Relaxed structures from a DFT study of a free-standing 0.62 nm thick (111) film of Cu (Fm-3m); 3 atomic layers, with 9 H atoms/nm² adsorbed in an ordered layer on the top face

They can include metastable forms, forms that only their symmetry keeps from distorting, and reference structures, such as a clean host or a free molecule. Many lattices were held, and may come from another functional.

A film (6 Cu and 1 H atoms), relaxed in PBEsol:
7
Lattice="3.7926 2.1896 0 -1.2642 2.1896 0 0 0 19.1" pbc="T T F"
Cu -0.029 1.494 7.473
Cu 2.496 1.492 7.472
Cu 1.226 0.766 9.479
Cu 2.486 2.955 9.523
Cu 3.749 2.223 11.549
Cu 1.215 2.221 11.6
H 1.215 0.758 12.483

A film (6 Cu and 1 H atoms), relaxed in PBEsol:
7
Lattice="3.7926 2.1896 0 -1.2642 2.1896 0 0 0 19.1" pbc="T T F"
Cu 0.022 1.478 7.439
Cu 2.539 1.471 7.435
Cu 2.543 2.933 9.436
Cu 1.277 0.74 9.502
Cu 3.781 2.189 11.498
Cu 1.253 2.186 11.585
H 2.525 1.461 12.448

A film (6 Cu and 1 H atoms), relaxed in r2SCAN:
7
Lattice="3.7926 2.1896 0 -1.2642 2.1896 0 0 0 19.1" pbc="T T F"
Cu 0.141 1.476 7.521
Cu 1.416 3.671 7.521
Cu 0.137 2.933 9.525
Cu 2.663 2.932 9.6
Cu 1.368 2.184 11.598
Cu -1.163 2.182 11.697
H 0.108 1.457 12.551
